Relaxed structures from a DFT study of these cases:
- W (Im-3m)
- pseudomorphic W on Zn(0001)

They can include metastable forms and reference structures, such as a clean host or a free molecule. Learned potentials proposed many of the starting structures, and made any amorphous part.

Whole layers (WZn8), relaxed in r2SCAN+rVV10 with the first 2 atoms held:
9
Lattice="2.5944 0 0 1.2972 2.2468 0 0 0 39.1" pbc="T T F"
Zn 0 0 2
Zn 2.594 1.498 4.44
Zn 2.594 0.001 6.825
Zn 2.594 1.498 9.257
Zn 0 0 11.764
Zn 2.594 1.497 14.264
Zn 1.297 2.245 16.673
Zn 2.594 1.495 18.973
W 1.297 2.244 21.298

Whole layers (WZn8), relaxed in r2SCAN+rVV10 with the first 2 atoms held:
9
Lattice="2.5944 0 0 1.2972 2.2468 0 0 0 39.1" pbc="T T F"
Zn 0 0 2
Zn 2.594 1.498 4.44
Zn 0 0 6.824
Zn 2.594 1.499 9.252
Zn 2.594 0.001 11.755
Zn 2.594 1.499 14.262
Zn 2.594 0.001 16.68
Zn 2.594 1.499 19.029
W 1.297 0.75 21.364

Whole layers (WZn8), relaxed in PBEsol with the first 2 atoms held:
9
Lattice="2.5966 0 0 1.2983 2.2487 0 0 0 39.1332" pbc="T T F"
Zn 0 0 2.002
Zn 2.597 1.499 4.444
Zn 2.597 0.001 6.831
Zn 2.597 1.501 9.262
Zn 2.597 0.003 11.754
Zn 2.597 1.504 14.245
Zn 2.597 0.006 16.663
Zn 2.597 1.506 18.977
W 2.597 0.008 21.296

Whole layers (WZn8), relaxed in rev-vdW-DF2 with the first 2 atoms held:
9
Lattice="2.6269 0 0 1.3135 2.275 0 0 0 39.5899" pbc="T T F"
Zn 0 0 2.025
Zn 2.627 1.517 4.496
Zn 1.313 2.274 6.946
Zn 2.627 1.517 9.444
Zn 2.627 0.002 12.009
Zn 2.627 1.52 14.592
Zn 2.627 0.005 17.104
Zn 2.627 1.524 19.482
W 2.627 0.007 21.819

Whole layers (WZn8), relaxed in RPBE with the first 2 atoms held:
9
Lattice="2.6765 0 0 1.3383 2.3179 0 0 0 40.3375" pbc="T T F"
Zn 0 0 2.063
Zn 2.677 1.545 4.581
Zn 2.677 0.001 7.083
Zn 2.677 1.547 9.635
Zn 2.677 0.002 12.258
Zn 2.677 1.548 14.902
Zn 2.677 0.004 17.455
Zn 2.676 1.55 19.877
W 2.677 0.005 22.226

Whole layers (W2Zn8), relaxed in r2SCAN+rVV10 with the first 2 atoms held:
10
Lattice="2.5944 0 0 1.2972 2.2468 0 0 0 39.1" pbc="T T F"
Zn 0 0 2
Zn 2.594 1.498 4.44
Zn 1.297 2.245 6.83
Zn 2.594 1.495 9.262
Zn 1.297 2.242 11.763
Zn 2.594 1.493 14.251
Zn 1.297 2.24 16.662
Zn 2.594 1.492 18.965
W 1.297 2.24 21.33
W 1.297 0.742 23.798

Whole layers (W2Zn8), relaxed in r2SCAN+rVV10 with the first 2 atoms held:
10
Lattice="2.5944 0 0 1.2972 2.2468 0 0 0 39.1" pbc="T T F"
Zn 0 0 2
Zn 2.594 1.498 4.44
Zn 2.594 0.001 6.829
Zn 2.594 1.499 9.26
Zn 2.594 0.002 11.761
Zn 2.594 1.498 14.248
Zn 1.297 2.245 16.654
Zn 2.594 1.482 18.949
W 2.594 0.007 21.323
W 2.594 1.946 23.783

Whole layers (W2Zn8), relaxed in PBEsol with the first 2 atoms held:
10
Lattice="2.5966 0 0 1.2983 2.2487 0 0 0 39.1332" pbc="T T F"
Zn 0 0 2.002
Zn 2.597 1.499 4.444
Zn 1.298 2.248 6.835
Zn 2.597 1.497 9.264
Zn 1.298 2.246 11.749
Zn 2.597 1.493 14.227
Zn 1.298 2.238 16.643
Zn 2.597 1.471 18.953
W 1.298 2.244 21.332
W 2.597 1.932 23.781

Whole layers (W2Zn8), relaxed in rev-vdW-DF2 with the first 2 atoms held:
10
Lattice="2.6269 0 0 1.3135 2.275 0 0 0 39.5899" pbc="T T F"
Zn 0 0 2.025
Zn 2.627 1.517 4.496
Zn 2.627 0.001 6.954
Zn 2.627 1.517 9.455
Zn 0.001 0.002 12.012
Zn 2.632 1.515 14.573
Zn 1.325 2.269 17.067
Zn 2.664 1.489 19.436
W 1.377 2.273 21.84
W 2.524 1.992 24.286

Whole layers (W2Zn8), relaxed in RPBE with the first 2 atoms held:
10
Lattice="2.6765 0 0 1.3383 2.3179 0 0 0 40.3375" pbc="T T F"
Zn 0 0 2.063
Zn 2.677 1.545 4.581
Zn 4.013 2.317 7.091
Zn 2.674 1.543 9.644
Zn 4.011 2.315 12.261
Zn 2.674 1.539 14.879
Zn 1.34 2.306 17.42
Zn 2.697 1.52 19.825
W 0.043 0.005 22.236
W 2.541 2.153 24.672

Whole layers (W2Zn8), relaxed in r2SCAN+rVV10 with the first 2 atoms held:
10
Lattice="2.5944 0 0 1.2972 2.2468 0 0 0 39.1" pbc="T T F"
Zn 0 0 2
Zn 2.594 1.498 4.44
Zn 2.594 0 6.828
Zn 2.594 1.498 9.259
Zn 3.891 2.247 11.758
Zn 2.596 1.495 14.243
Zn 1.302 2.241 16.646
Zn 2.621 1.475 18.94
W 1.342 2.226 21.317
W 2.428 1.752 23.775

Whole layers (W3Zn8), relaxed in r2SCAN+rVV10 with the first 2 atoms held:
11
Lattice="2.5944 0 0 1.2972 2.2468 0 0 0 39.1" pbc="T T F"
Zn 0 0 2
Zn 2.594 1.498 4.44
Zn 1.297 2.246 6.828
Zn 2.594 1.496 9.261
Zn 1.297 2.245 11.761
Zn 2.594 1.496 14.253
Zn 1.297 2.246 16.659
Zn 2.594 1.498 18.959
W 2.594 0.04 21.344
W 2.594 1.69 23.844
W 1.297 1.215 26.328

Whole layers (W3Zn8), relaxed in PBEsol with the first 2 atoms held:
11
Lattice="2.5966 0 0 1.2983 2.2487 0 0 0 39.1332" pbc="T T F"
Zn 0 0 2.002
Zn 2.597 1.499 4.444
Zn 1.298 2.248 6.832
Zn 2.597 1.497 9.26
Zn 1.298 2.247 11.745
Zn 2.597 1.497 14.235
Zn 1.298 2.247 16.659
Zn 2.597 1.499 18.982
W 2.597 0.001 21.366
W 2.597 1.511 23.856
W 2.597 0.028 26.339

Whole layers (W3Zn8), relaxed in rev-vdW-DF2 with the first 2 atoms held:
11
Lattice="2.6269 0 0 1.3135 2.275 0 0 0 39.5899" pbc="T T F"
Zn 0 0 2.025
Zn 2.627 1.517 4.496
Zn 2.624 0.001 6.951
Zn 2.622 1.519 9.448
Zn 2.62 0.003 12.004
Zn 2.62 1.522 14.573
Zn 2.619 0.006 17.071
Zn 2.627 1.53 19.453
W 2.631 0.017 21.858
W 2.716 1.596 24.351
W 0.265 0.193 26.836

Whole layers (W3Zn8), relaxed in RPBE with the first 2 atoms held:
11
Lattice="2.6765 0 0 1.3383 2.3179 0 0 0 40.3375" pbc="T T F"
Zn 0 0 2.063
Zn 2.677 1.545 4.581
Zn 2.675 0.005 7.089
Zn 2.674 1.555 9.641
Zn 2.673 0.015 12.257
Zn 2.671 1.567 14.877
Zn 2.671 0.026 17.417
Zn 2.658 1.584 19.835
W 2.654 0.046 22.25
W 2.508 1.717 24.745
W 2.159 0.397 27.222

Whole layers (W3Zn8), relaxed in r2SCAN+rVV10 with the first 2 atoms held:
11
Lattice="2.5944 0 0 1.2972 2.2468 0 0 0 39.1" pbc="T T F"
Zn 0 0 2
Zn 2.594 1.498 4.44
Zn 0 0.001 6.826
Zn 2.595 1.499 9.254
Zn 0.002 0.002 11.752
Zn 2.596 1.501 14.252
Zn 0.003 0.003 16.666
Zn 2.598 1.5 18.973
W 0.004 0 21.355
W 2.603 1.477 23.854
W 1.309 2.195 26.349

Whole layers (W3Zn8), relaxed in r2SCAN+rVV10 with the first 2 atoms held:
11
Lattice="2.5944 0 0 1.2972 2.2468 0 0 0 39.1" pbc="T T F"
Zn 0 0 2
Zn 2.594 1.498 4.44
Zn 2.593 0.001 6.827
Zn 2.592 1.499 9.257
Zn 2.591 0.002 11.758
Zn 2.59 1.5 14.257
Zn 2.59 0.003 16.67
Zn 2.59 1.501 18.978
W 2.589 0.004 21.359
W 2.58 1.509 23.859
W 2.572 0.02 26.354

Whole layers (WZn8), relaxed in r2SCAN+rVV10 with the first 2 atoms held:
9
Lattice="2.5944 0 0 1.2972 2.2468 0 0 0 39.1" pbc="T T F"
Zn 0 0 2
Zn 2.594 1.498 4.44
Zn 1.297 2.246 6.85
Zn 2.594 1.496 9.326
Zn 1.297 2.243 11.847
Zn 2.594 1.493 14.27
Zn 1.297 2.242 16.581
W 2.594 1.493 18.927
Zn 1.297 2.242 21.384

Whole layers (WZn8), relaxed in r2SCAN+rVV10 with the first 2 atoms held:
9
Lattice="2.5944 0 0 1.2972 2.2468 0 0 0 39.1" pbc="T T F"
Zn 0 0 2
Zn 2.594 1.498 4.44
Zn 2.594 0.002 6.85
Zn 2.594 1.503 9.327
Zn 2.594 0.007 11.85
Zn 2.594 1.507 14.279
Zn 2.594 0.013 16.591
W 2.594 1.512 18.936
Zn 1.297 0.763 21.395

Whole layers (WZn8), relaxed in PBEsol with the first 2 atoms held:
9
Lattice="2.5966 0 0 1.2983 2.2487 0 0 0 39.1332" pbc="T T F"
Zn 0 0 2.002
Zn 2.597 1.499 4.444
Zn 2.597 0.001 6.853
Zn 2.597 1.501 9.319
Zn 2.597 0.004 11.826
Zn 2.597 1.504 14.257
Zn 2.597 0.006 16.58
W 2.597 1.506 18.922
Zn 1.298 0.756 21.371

Whole layers (WZn8), relaxed in rev-vdW-DF2 with the first 2 atoms held:
9
Lattice="2.6269 0 0 1.3135 2.275 0 0 0 39.5899" pbc="T T F"
Zn 0 0 2.025
Zn 2.627 1.517 4.496
Zn 1.313 2.275 6.972
Zn 2.627 1.516 9.511
Zn 1.313 2.274 12.098
Zn 2.627 1.516 14.598
Zn 2.627 0.001 16.974
W 2.627 1.518 19.333
Zn 1.313 0.759 21.805

Whole layers (WZn8), relaxed in RPBE with the first 2 atoms held:
9
Lattice="2.6765 0 0 1.3383 2.3179 0 0 0 40.3375" pbc="T T F"
Zn 0 0 2.063
Zn 2.677 1.545 4.581
Zn 0 0 7.112
Zn 2.677 1.545 9.71
Zn 0 0 12.356
Zn 2.677 1.546 14.902
Zn 2.677 0.001 17.322
W 2.677 1.546 19.692
Zn 1.338 0.774 22.179
